Relaxed structures from a DFT study of these cases:
- a Si dangling bond (backed by two O and one Ge) with added F near the interface of SiO2 on Ge(001)
- a Si dangling bond (backed by two O and one Ge) near the interface of SiO2 on Ge(001)

They can include metastable forms and reference structures, such as a clean host or a free molecule. Learned potentials proposed many of the starting structures, and made any amorphous part.

A periodic cell (FGe96H4O71Si30, net moment 1 μB), relaxed in r2SCAN:
202
Lattice="11.3532 0 0 0 11.3532 0 -0.0758 -0.4005 28.642" pbc="T T T"
O -0.002 5.675 0.349
O 5.634 11.22 0.349
Ge 9.826 10.107 0.631
Ge 6.943 6.862 0.796
Ge 10.274 4.367 0.866
Ge 6.702 1.106 1.03
Ge 3.653 3.687 1.029
Ge 4.51 10.038 1.024
Ge 2.005 1.842 1.088
Ge 1.142 6.784 1.123
Ge 11.173 8.567 2.146
Ge 8.442 5.464 2.158
Ge 0.051 2.728 2.284
Ge 5.476 2.73 2.345
Ge 5.658 8.336 2.31
Ge 8.439 11.264 2.272
Ge 2.72 5.467 2.411
Ge 2.856 11.282 2.356
Ge 9.902 1.316 3.649
Ge 9.824 7.019 3.582
Ge 1.324 9.838 3.632
Ge 7.026 4.119 3.65
Ge 4.201 6.934 3.7
Ge 7.093 9.774 3.717
Ge 4.231 1.266 3.847
Ge 1.322 4.117 3.849
Ge 8.461 2.716 5.081
Ge 5.627 5.524 5.128
Ge 11.23 5.614 5.121
Ge 2.749 8.394 5.065
Ge 8.48 8.361 5.144
Ge 11.311 11.256 5.11
Ge 2.777 2.692 5.204
Ge 5.668 11.185 5.186
Ge 9.827 4.168 6.527
Ge 1.342 7.006 6.536
Ge 7.034 6.957 6.531
Ge 4.176 9.768 6.532
Ge 9.901 9.808 6.521
Ge 1.355 1.294 6.589
Ge 7.093 1.288 6.553
Ge 4.204 4.115 6.586
Ge 11.257 2.748 7.946
F 2.798 2.716 8.022
Ge 5.666 2.7 7.984
Ge 2.773 5.586 7.96
Ge 8.441 5.566 7.989
Ge 5.615 8.37 7.951
Ge 11.29 8.405 7.993
Ge 2.773 11.187 7.975
Ge 8.484 11.207 7.971
Ge 4.178 1.296 9.369
Ge 9.874 1.319 9.356
Ge 1.384 4.113 9.369
Ge 7.058 4.129 9.405
Ge 4.198 6.981 9.379
Ge 9.869 6.973 9.41
Ge 1.36 9.81 9.413
Ge 7.021 9.799 9.363
Ge 5.605 -0.144 10.8
Ge 11.293 -0.065 10.802
Ge 2.778 2.691 10.849
Ge 8.473 2.696 10.817
Ge 5.605 5.54 10.807
Ge 11.314 5.541 10.808
Ge 2.801 8.399 10.813
Ge 8.427 8.405 10.813
Ge 7.052 1.25 12.197
Ge 4.217 4.1 12.234
Ge 9.905 4.098 12.222
Ge 1.379 6.993 12.196
Ge 6.999 6.979 12.236
Ge 9.829 9.895 12.185
Ge 1.357 1.296 12.29
Ge 4.205 9.803 12.256
Ge 11.304 8.509 13.517
Ge 5.665 2.651 13.625
Ge 2.807 5.548 13.608
Ge 8.447 5.514 13.576
Ge 2.756 -0.164 13.698
Ge 8.418 -0.106 13.722
Ge 11.288 2.698 13.735
Ge 5.576 8.379 13.72
Ge 9.925 6.999 14.811
Ge 7.089 4.068 15.018
Ge 4.192 1.28 15.052
Ge 1.344 4.225 15.073
Ge 4.139 6.96 15.13
Ge 1.35 9.765 15.132
Ge 9.849 1.284 15.186
Ge 6.983 9.796 15.15
Ge 0.375 6.189 16.215
Ge 3.051 3.017 16.316
Ge 8.707 8.47 16.284
Ge 5.494 5.308 16.352
Ge 2.235 7.86 16.382
Ge 5.54 -0.106 16.545
Ge 8.797 3.074 16.465
Ge 11.023 10.925 16.53
H 9.88 4.139 16.629
O 4.228 4.204 16.921
O 9.966 9.551 16.855
O 6.641 0.995 17.386
O 2.438 2.334 17.844
O 6.487 5.687 17.788
O 10.844 6.058 17.762
O 8.277 7.674 17.792
H 2.519 8.19 17.845
O 4.597 10.438 17.837
O 5.7 8.089 18.136
O 11.297 0.006 18.236
O 8.368 2.727 18.159
Si 6.943 7.089 18.468
Si 7.035 1.946 18.638
O 1.251 4.509 18.733
Si 5.169 9.386 18.938
O 5.859 2.982 18.992
Si 2.2 3.273 19.135
Si 0.131 5.585 19.168
O 8.947 10.613 19.341
Si 10.551 10.745 19.543
O 3.548 3.931 19.703
O 6.411 9.998 19.744
O 0.809 6.867 19.89
O 11.055 9.249 19.887
O 7.261 1.109 19.995
O 4.05 8.895 19.977
Si 5.066 3.747 20.15
O 10.373 4.898 20.101
O 7.268 7.022 20.073
Si 7.632 10.912 20.223
O 1.57 2.415 20.351
O 5.593 5.224 20.45
O 10.852 0.362 20.801
Si 0.49 8.185 20.773
O 9.547 2.62 21.221
Si 6.873 5.874 21.158
Si 9.562 4.235 21.322
O 8.052 4.781 21.28
O 1.853 8.882 21.31
Si 3.393 8.4 21.359
O 3.366 6.774 21.476
O 5.139 2.99 21.581
O 1.663 4.556 21.845
O 7.876 10.637 21.789
Si 10.441 1.45 21.916
Si 1.607 2.909 21.898
O 11.05 7.679 22.1
Si 2.663 5.697 22.473
O 0.36 2.177 22.595
O 4.18 9.078 22.602
O 2.889 2.432 22.74
O 10.299 4.618 22.717
O 6.464 6.372 22.655
Si 4.255 3.279 22.91
O 9.664 0.68 23.11
Si 8.178 0.065 23.173
O 3.864 4.839 23.157
O 7.166 1.308 23.384
O 1.764 6.59 23.484
O 4.855 0.147 23.55
Si 0.357 7.41 23.562
Si 4.336 10.015 23.914
O 8.321 5.359 24.144
Si 5.791 1.277 24.224
O 5.088 2.726 24.157
Si 9.907 5.158 24.183
Si 7.042 6.316 24.179
O 0.608 8.853 24.233
O 7.949 10.371 24.379
O 10.679 6.55 24.451
O 7.504 7.808 24.556
O 2.887 10.204 24.589
O 5.466 9.398 24.91
Si 7.066 9.246 25.132
Si 1.617 9.513 25.292
O 10.223 4.137 25.4
O 6.117 5.712 25.389
O 6.091 1 25.797
O 8.296 2.441 26.042
O 2.205 8.331 26.23
O 0.785 10.582 26.188
Si 9.201 3.682 26.574
H 9.636 7.94 26.609
O 7.478 9.283 26.708
Si 6.885 2.045 26.75
Si 6.533 4.969 26.792
O 6.015 3.428 26.858
O 8.165 4.908 26.929
Si 8.643 8.509 27.545
Si 2.441 8.355 27.822
Si 0.805 10.86 27.789
O 9.944 3.223 27.925
O 1.671 0.845 28.058
O 5.936 5.748 28.091
O 7.24 1.442 28.191
H 3.919 3.635 28.232
O 3.95 8.797 28.179
O 2.064 6.911 28.401
O 10.741 -0.323 28.547
O 1.463 9.51 28.459
O 8.067 7.4 28.551

A periodic cell (FGe96H4O71Si30, net moment 1 μB), relaxed in r2SCAN:
202
Lattice="11.3532 0 0 0 11.3532 0 -0.0758 -0.4005 28.642" pbc="T T T"
O 11.331 5.735 0.322
O 5.635 11.263 0.33
Ge 9.808 10.153 0.616
Ge 6.955 6.898 0.767
Ge 10.274 4.416 0.859
Ge 6.696 1.148 1.026
Ge 3.629 3.737 0.991
Ge 4.51 10.086 1.009
Ge 1.997 1.89 1.051
Ge 1.126 6.83 1.112
Ge 8.43 5.499 2.128
Ge 11.16 8.619 2.116
Ge 2.855 -0.013 2.324
Ge 0.054 2.776 2.258
Ge 5.443 2.772 2.308
Ge 5.666 8.378 2.266
Ge 8.433 11.309 2.256
Ge 2.7 5.505 2.391
Ge 9.812 7.063 3.548
Ge 9.896 1.373 3.623
Ge 6.995 4.154 3.605
Ge 1.323 9.897 3.594
Ge 4.191 6.985 3.659
Ge 7.095 9.808 3.697
Ge 4.229 1.306 3.844
Ge 1.321 4.149 3.848
Ge 8.405 2.743 5.021
Ge 2.744 8.458 5.01
Ge 11.287 -0.067 5.065
Ge 5.62 5.578 5.074
Ge 11.214 5.655 5.066
Ge 8.474 8.392 5.11
Ge 2.773 2.724 5.199
Ge 5.667 11.213 5.155
Ge 9.758 4.216 6.432
Ge 7.078 1.319 6.537
Ge 4.223 4.158 6.537
Ge 7.016 6.994 6.512
Ge 1.328 7.073 6.462
Ge 4.164 9.818 6.511
Ge 9.893 9.845 6.504
Ge 1.336 1.313 6.55
Ge 11.159 2.752 7.811
Ge 2.797 5.664 7.848
Ge 5.589 8.392 7.925
Ge 8.48 11.238 7.945
Ge 5.642 2.734 7.952
Ge 8.408 5.586 7.95
Ge 11.284 8.439 7.951
Ge 2.739 11.218 7.954
Ge 0.997 4.504 9.008
Ge 4.269 1.217 9.338
Ge 7.027 9.803 9.342
Ge 9.889 1.327 9.358
Ge 7.054 4.137 9.394
Ge 4.203 6.98 9.382
Ge 9.796 7.055 9.368
Ge 1.358 9.815 9.407
F 1.85 3.364 10.275
Ge 11.301 -0.086 10.789
Ge 8.462 2.687 10.783
Ge 5.62 5.533 10.794
Ge 11.189 5.657 10.798
Ge 2.802 8.397 10.785
Ge 8.396 8.431 10.819
Ge 5.642 11.168 10.814
Ge 3.145 2.296 11.19
Ge 7.08 1.237 12.211
Ge 9.918 4.052 12.197
Ge 1.406 6.974 12.177
Ge 9.845 9.875 12.198
Ge 4.335 4.09 12.32
Ge 7.015 6.96 12.25
Ge 4.213 9.761 12.266
Ge 1.369 1.137 12.401
Ge -0.024 8.473 13.511
Ge 2.793 5.49 13.601
Ge 8.473 5.474 13.553
Ge 8.422 -0.147 13.729
Ge 5.744 2.615 13.698
Ge 11.305 2.653 13.726
Ge 5.581 8.341 13.725
Ge 2.786 11.074 13.778
Ge 9.935 6.968 14.799
Ge 4.208 1.239 15.07
Ge 7.159 4.053 15.069
Ge 1.337 4.177 15.085
Ge 4.136 6.913 15.126
Ge 9.858 1.24 15.198
Ge 1.358 9.681 15.192
Ge 6.981 9.765 15.171
Ge 0.364 6.139 16.218
Ge 3.049 2.969 16.311
Ge 5.5 5.27 16.347
Ge 8.706 8.425 16.272
Ge 2.238 7.77 16.411
Ge 8.851 3.031 16.509
Ge 11.016 10.868 16.532
Ge 5.552 -0.13 16.565
H 9.958 4.062 16.695
O 4.244 4.146 16.892
O 9.962 9.495 16.874
O 6.646 0.981 17.403
O 2.438 2.31 17.849
O 6.435 5.66 17.816
O 10.826 6.016 17.762
O 8.275 7.594 17.761
H 2.54 8.081 17.873
O 4.599 10.432 17.861
O 5.718 8.091 18.124
O 11.289 -0.026 18.232
O 8.392 2.683 18.195
Si 6.933 7.061 18.463
Si 7.041 1.926 18.66
O 1.235 4.477 18.741
Si 5.173 9.368 18.947
O 5.88 2.981 19.004
Si 2.211 3.259 19.135
Si 0.121 5.56 19.17
O 8.932 10.602 19.34
Si 10.537 10.728 19.543
O 3.559 3.95 19.66
O 6.403 9.971 19.777
O 0.799 6.853 19.876
O 11.031 9.233 19.901
O 7.242 1.086 20.019
O 4.046 8.859 19.966
Si 5.063 3.744 20.148
O 10.367 4.884 20.113
O 7.265 7.006 20.067
Si 7.626 10.89 20.239
O 1.619 2.395 20.366
O 5.589 5.213 20.483
O 10.843 0.362 20.788
Si 0.484 8.167 20.768
O 9.535 2.612 21.237
Si 6.874 5.872 21.168
Si 9.558 4.227 21.338
O 8.05 4.779 21.299
O 1.846 8.871 21.296
Si 3.387 8.39 21.356
O 3.361 6.767 21.483
O 5.094 2.965 21.568
O 1.673 4.545 21.846
O 7.889 10.613 21.801
Si 10.438 1.44 21.914
Si 1.616 2.898 21.911
O 11.056 7.652 22.098
Si 2.665 5.689 22.482
O 0.358 2.169 22.586
O 4.171 9.085 22.589
O 10.303 4.614 22.728
O 6.472 6.391 22.659
O 2.877 2.43 22.79
Si 4.25 3.273 22.918
O 9.677 0.663 23.112
Si 8.187 0.055 23.178
O 3.87 4.836 23.162
O 7.18 1.303 23.375
O 4.865 0.151 23.544
O 1.765 6.579 23.495
Si 0.362 7.405 23.564
Si 4.334 10.022 23.902
O 5.112 2.73 24.15
O 8.324 5.367 24.147
Si 5.806 1.277 24.218
Si 9.909 5.162 24.19
Si 7.046 6.326 24.183
O 0.613 8.856 24.215
O 7.95 10.375 24.392
O 10.681 6.555 24.459
O 7.511 7.814 24.571
O 2.886 10.218 24.575
O 5.46 9.396 24.896
Si 7.058 9.252 25.136
Si 1.613 9.528 25.276
O 10.228 4.143 25.407
O 6.114 5.72 25.385
O 6.102 1.005 25.793
O 8.302 2.45 26.038
O 2.196 8.352 26.225
O 0.778 10.604 26.163
Si 9.202 3.691 26.577
H 9.658 8.035 26.582
Si 6.888 2.057 26.744
O 7.452 9.299 26.716
O 6.012 3.437 26.849
Si 6.53 4.978 26.788
O 8.161 4.913 26.926
Si 8.643 8.542 27.531
Si 2.436 8.395 27.815
Si 0.79 10.892 27.762
O 9.944 3.242 27.932
O 1.655 0.878 28.028
O 5.932 5.76 28.085
O 7.249 1.47 28.189
H 3.906 3.7 28.201
O 3.94 8.857 28.161
O 2.079 6.952 28.411
O 1.446 9.546 28.444
O 10.722 -0.288 28.509
O 8.099 7.375 28.486

A periodic cell (FGe96H4O71Si30, charge +1), relaxed in r2SCAN:
202
Lattice="11.3532 0 0 0 11.3532 0 -0.0758 -0.4005 28.642" pbc="T T T"
O 0.054 5.692 0.322
O 5.676 11.242 0.34
Ge 9.831 10.138 0.613
Ge 10.316 4.395 0.839
Ge 6.971 6.879 0.775
Ge 6.719 1.138 1.033
Ge 3.664 3.72 1.017
Ge 4.533 10.074 0.999
Ge 2.024 1.873 1.066
Ge 1.164 6.811 1.127
Ge 8.488 5.484 2.104
Ge 11.184 8.595 2.123
Ge 2.885 -0.029 2.331
Ge 0.071 2.751 2.268
Ge 5.475 2.751 2.338
Ge 5.681 8.367 2.265
Ge 8.456 11.293 2.264
Ge 2.728 5.485 2.414
Ge 9.922 1.339 3.647
Ge 7.104 4.114 3.58
Ge 9.839 7.037 3.559
Ge 1.351 9.879 3.597
Ge 4.225 6.969 3.659
Ge 7.107 9.796 3.697
Ge 4.234 1.299 3.863
Ge 1.337 4.127 3.853
Ge 5.762 5.593 4.987
Ge 2.78 8.446 5.018
Ge 8.472 2.722 5.08
Ge 11.227 5.612 5.085
Ge 8.506 8.389 5.108
Ge 11.328 11.271 5.09
Ge 2.784 2.73 5.231
Ge 5.682 11.207 5.155
Ge 4.38 4.176 6.403
Ge 9.831 4.184 6.527
Ge 7.068 6.994 6.521
Ge 1.31 7.068 6.454
Ge 4.188 9.815 6.517
Ge 9.913 9.825 6.521
Ge 1.354 1.3 6.596
Ge 7.072 1.302 6.556
Ge 3.132 5.898 7.59
Ge 11.167 2.66 7.934
Ge 5.649 8.428 7.916
Ge 8.458 11.199 7.95
Ge 5.626 2.733 7.97
Ge 8.427 5.562 7.974
Ge 11.296 8.418 7.989
Ge 2.764 11.209 7.971
F 2.4 4.481 8.639
Ge 4.167 1.29 9.378
Ge 9.815 1.255 9.381
Ge 7.039 4.132 9.403
Ge 9.85 6.975 9.391
Ge 4.274 7.061 9.389
Ge 1.348 9.827 9.419
Ge 7.025 9.812 9.364
Ge 1.013 3.767 9.739
Ge 5.592 -0.145 10.789
Ge 11.253 -0.107 10.818
Ge 8.435 2.678 10.805
Ge 5.582 5.522 10.796
Ge 2.782 8.401 10.792
Ge 8.403 8.388 10.81
Ge 11.232 5.584 10.885
Ge 2.735 2.536 10.962
Ge 7.023 1.243 12.21
Ge 4.172 4.086 12.222
Ge 1.396 6.987 12.219
Ge 6.976 6.955 12.24
Ge 9.798 9.856 12.207
Ge 9.853 4.05 12.26
Ge 4.187 9.79 12.257
Ge 1.304 1.173 12.384
Ge 11.291 8.484 13.525
Ge 5.624 2.639 13.616
Ge 2.784 5.516 13.621
Ge 8.41 5.493 13.592
Ge 8.384 -0.132 13.72
Ge 5.561 8.365 13.712
Ge 11.261 2.659 13.759
Ge 2.746 11.117 13.755
Ge 9.907 6.973 14.815
Ge 7.05 4.045 15.024
Ge 4.171 1.261 15.064
Ge 1.316 4.193 15.087
Ge 4.12 6.943 15.129
Ge 9.808 1.251 15.201
Ge 1.327 9.715 15.175
Ge 6.958 9.776 15.162
Ge 0.348 6.154 16.221
Ge 3.023 2.991 16.326
Ge 8.684 8.444 16.279
Ge 5.466 5.294 16.353
Ge 2.211 7.807 16.403
Ge 8.764 3.052 16.465
Ge 10.995 10.899 16.536
Ge 5.526 -0.117 16.552
H 9.849 4.119 16.602
O 9.953 9.513 16.848
O 4.185 4.204 16.905
O 6.629 0.988 17.379
O 6.455 5.669 17.786
O 10.815 6.03 17.761
O 8.258 7.634 17.775
O 4.578 10.424 17.832
O 2.42 2.315 17.854
H 2.512 8.126 17.863
O 5.689 8.081 18.118
O 11.274 -0.004 18.23
O 8.341 2.723 18.157
Si 6.92 7.071 18.464
Si 7.011 1.937 18.642
O 1.231 4.492 18.723
Si 5.157 9.372 18.934
O 5.83 2.968 18.989
Si 2.184 3.264 19.142
Si 0.113 5.567 19.169
O 8.934 10.606 19.343
Si 10.537 10.736 19.548
O 3.532 3.935 19.691
O 6.402 9.987 19.73
O 0.79 6.856 19.878
O 11.045 9.24 19.879
O 7.242 1.099 19.993
O 4.042 8.875 19.97
O 10.356 4.878 20.097
O 7.25 7.009 20.064
Si 5.045 3.738 20.153
Si 7.617 10.901 20.224
O 1.564 2.408 20.362
O 5.58 5.212 20.45
O 10.847 0.358 20.797
Si 0.48 8.176 20.767
O 9.53 2.606 21.224
Si 6.86 5.863 21.156
Si 9.546 4.221 21.322
O 8.038 4.771 21.277
O 1.844 8.873 21.297
Si 3.383 8.392 21.359
O 3.357 6.768 21.481
O 5.11 2.978 21.581
O 1.655 4.551 21.849
O 7.853 10.629 21.79
Si 10.43 1.44 21.917
Si 1.595 2.904 21.91
O 11.043 7.674 22.095
Si 2.653 5.692 22.481
O 0.344 2.173 22.599
O 4.168 9.083 22.595
O 10.291 4.614 22.71
O 6.457 6.37 22.651
O 2.872 2.427 22.761
Si 4.24 3.272 22.92
O 9.655 0.663 23.106
Si 8.165 0.058 23.173
O 3.855 4.835 23.164
O 7.159 1.303 23.39
O 1.753 6.589 23.488
O 4.848 0.141 23.571
Si 0.346 7.409 23.559
Si 4.329 10.006 23.916
O 8.312 5.344 24.141
Si 5.786 1.274 24.235
O 5.083 2.723 24.163
Si 9.9 5.156 24.174
Si 7.04 6.312 24.172
O 0.594 8.851 24.235
O 10.662 6.553 24.445
O 7.94 10.366 24.381
O 7.513 7.8 24.552
O 2.884 10.186 24.6
O 5.46 9.377 24.905
Si 7.06 9.235 25.124
Si 1.604 9.507 25.293
O 10.228 4.139 25.392
O 6.116 5.717 25.387
O 6.094 1.007 25.812
O 8.302 2.447 26.044
O 2.174 8.323 26.246
O 0.78 10.585 26.193
Si 9.21 3.689 26.566
H 9.663 7.974 26.593
O 7.471 9.272 26.705
Si 6.89 2.058 26.753
Si 6.541 4.978 26.785
O 6.018 3.44 26.864
O 8.173 4.913 26.932
Si 8.656 8.521 27.526
Si 2.457 8.385 27.826
Si 0.815 10.878 27.787
O 9.968 3.235 27.915
O 1.686 0.863 28.047
O 5.95 5.769 28.085
O 3.963 8.869 28.143
O 7.259 1.48 28.205
H 3.94 3.688 28.228
O 2.145 6.947 28.458
O 8.116 7.407 28.548
O 1.47 9.531 28.473
O 10.759 -0.291 28.56

A periodic cell (FGe96H4O71Si30, charge -1), relaxed in r2SCAN:
202
Lattice="11.3532 0 0 0 11.3532 0 -0.0758 -0.4005 28.642" pbc="T T T"
O 11.348 5.678 0.35
O 5.634 11.224 0.351
Ge 9.818 10.105 0.66
Ge 6.948 6.863 0.801
Ge 10.273 4.369 0.878
Ge 6.698 1.11 1.044
Ge 3.644 3.684 1.042
Ge 4.51 10.043 1.037
Ge 1.999 1.841 1.102
Ge 1.138 6.784 1.135
Ge 8.44 5.462 2.16
Ge 11.175 8.566 2.157
Ge 0.048 2.732 2.291
Ge 5.661 8.341 2.309
Ge 8.433 11.274 2.286
Ge 5.472 2.731 2.35
Ge 2.714 5.469 2.42
Ge 2.858 11.283 2.361
Ge 9.824 7.016 3.595
Ge 1.326 9.841 3.646
Ge 9.903 1.32 3.665
Ge 7.023 4.12 3.66
Ge 4.204 6.934 3.706
Ge 7.093 9.775 3.732
Ge 4.232 1.266 3.858
Ge 1.321 4.116 3.863
Ge 8.458 2.718 5.084
Ge 5.627 5.527 5.129
Ge 11.231 5.612 5.124
Ge 2.751 8.393 5.065
Ge 8.481 8.36 5.144
Ge 11.31 11.256 5.115
Ge 2.777 2.69 5.202
Ge 5.667 11.185 5.189
Ge 9.824 4.169 6.535
Ge 1.343 7.006 6.543
Ge 7.033 6.959 6.54
Ge 4.174 9.769 6.54
Ge 9.901 9.807 6.53
Ge 1.356 1.298 6.599
Ge 7.093 1.288 6.562
Ge 4.202 4.113 6.593
Ge 11.257 2.75 7.942
Ge 5.613 8.371 7.947
F 2.793 2.719 8.016
Ge 5.662 2.7 7.98
Ge 2.773 5.584 7.956
Ge 8.438 5.568 7.985
Ge 11.291 8.405 7.989
Ge 2.771 11.189 7.971
Ge 8.483 11.207 7.967
Ge 4.182 1.291 9.374
Ge 9.874 1.32 9.357
Ge 1.379 4.118 9.374
Ge 7.056 4.128 9.406
Ge 4.197 6.981 9.38
Ge 9.869 6.971 9.413
Ge 1.36 9.81 9.415
Ge 7.02 9.798 9.366
Ge 5.606 -0.146 10.79
Ge 11.293 -0.064 10.793
Ge 2.777 2.69 10.834
Ge 8.47 2.695 10.807
Ge 5.603 5.54 10.799
Ge 11.31 5.541 10.803
Ge 2.8 8.399 10.805
Ge 8.427 8.405 10.802
Ge 7.049 1.25 12.196
Ge 4.213 4.1 12.228
Ge 9.9 4.096 12.221
Ge 1.378 6.994 12.195
Ge 7.001 6.978 12.232
Ge 9.829 9.894 12.18
Ge 1.357 1.297 12.284
Ge 4.205 9.803 12.253
Ge 11.303 8.509 13.503
Ge 5.662 2.654 13.611
Ge 2.804 5.547 13.597
Ge 8.446 5.515 13.567
Ge 2.755 -0.164 13.686
Ge 8.416 -0.108 13.708
Ge 11.287 2.696 13.725
Ge 5.575 8.377 13.708
Ge 9.924 7.001 14.806
Ge 4.19 1.282 15.044
Ge 7.084 4.071 15.011
Ge 1.343 4.223 15.068
Ge 4.139 6.958 15.122
Ge 1.347 9.765 15.122
Ge 6.982 9.794 15.145
Ge 9.848 1.278 15.179
Ge 0.375 6.189 16.202
Ge 3.05 3.017 16.304
Ge 5.489 5.307 16.344
Ge 8.705 8.471 16.274
Ge 8.794 3.07 16.446
Ge 2.232 7.858 16.367
Ge 5.538 -0.106 16.531
Ge 11.021 10.919 16.517
H 9.877 4.135 16.616
O 4.223 4.204 16.923
O 9.964 9.548 16.864
O 6.64 0.988 17.388
O 2.441 2.336 17.841
O 6.473 5.687 17.793
O 10.851 6.066 17.762
O 8.269 7.671 17.784
H 2.51 8.187 17.832
O 4.595 10.444 17.836
O 8.369 2.727 18.149
O 5.694 8.092 18.14
O 11.298 0 18.23
Si 6.937 7.089 18.462
Si 7.04 1.946 18.629
O 1.258 4.515 18.737
Si 5.166 9.393 18.933
O 5.864 2.981 18.993
Si 2.206 3.275 19.128
Si 0.137 5.591 19.162
O 8.946 10.607 19.341
Si 10.551 10.743 19.534
O 3.551 3.929 19.709
O 6.407 10.004 19.745
O 0.814 6.869 19.896
O 11.055 9.25 19.896
O 7.27 1.113 19.991
O 4.05 8.905 19.981
Si 5.072 3.744 20.149
O 10.38 4.905 20.102
O 7.264 7.023 20.07
Si 7.631 10.914 20.218
O 1.571 2.417 20.345
O 5.595 5.22 20.461
O 10.849 0.364 20.793
Si 0.493 8.186 20.778
O 9.55 2.626 21.216
Si 6.876 5.878 21.158
Si 9.568 4.241 21.319
O 8.059 4.789 21.281
O 1.854 8.883 21.317
Si 3.396 8.403 21.36
O 3.37 6.777 21.474
O 5.143 2.982 21.58
O 1.665 4.556 21.845
O 7.874 10.639 21.786
Si 10.44 1.452 21.906
Si 1.608 2.91 21.891
O 11.055 7.677 22.106
Si 2.667 5.697 22.469
O 0.361 2.176 22.587
O 4.182 9.076 22.607
O 2.889 2.431 22.734
O 10.303 4.617 22.718
O 6.471 6.378 22.657
Si 4.257 3.275 22.905
O 9.662 0.685 23.102
O 3.868 4.837 23.15
Si 8.177 0.067 23.169
O 7.164 1.308 23.382
O 1.771 6.588 23.484
O 4.854 0.144 23.555
Si 0.364 7.408 23.567
Si 4.34 10.011 23.921
O 8.327 5.363 24.141
Si 5.791 1.275 24.228
O 5.084 2.722 24.156
Si 9.911 5.153 24.186
Si 7.048 6.319 24.183
O 0.615 8.849 24.238
O 7.954 10.373 24.375
O 10.689 6.543 24.455
O 7.514 7.811 24.56
O 2.892 10.196 24.598
O 5.474 9.396 24.911
Si 7.076 9.249 25.138
Si 1.62 9.508 25.305
O 10.223 4.127 25.398
O 6.122 5.715 25.39
O 6.094 0.998 25.799
O 8.301 2.433 26.046
O 2.204 8.324 26.24
O 0.787 10.581 26.193
Si 9.204 3.675 26.58
H 9.655 7.983 26.616
O 7.487 9.296 26.71
Si 6.887 2.042 26.757
O 6.017 3.426 26.846
Si 6.535 4.968 26.796
O 8.167 4.902 26.921
Si 8.648 8.52 27.56
Si 2.44 8.352 27.835
Si 0.797 10.857 27.799
O 9.948 3.224 27.93
O 1.661 0.841 28.067
O 5.936 5.738 28.095
O 7.236 1.443 28.197
H 3.905 3.628 28.242
O 3.945 8.806 28.186
O 2.067 6.908 28.411
O 10.726 -0.334 28.541
O 8.065 7.37 28.51
O 1.453 9.504 28.464
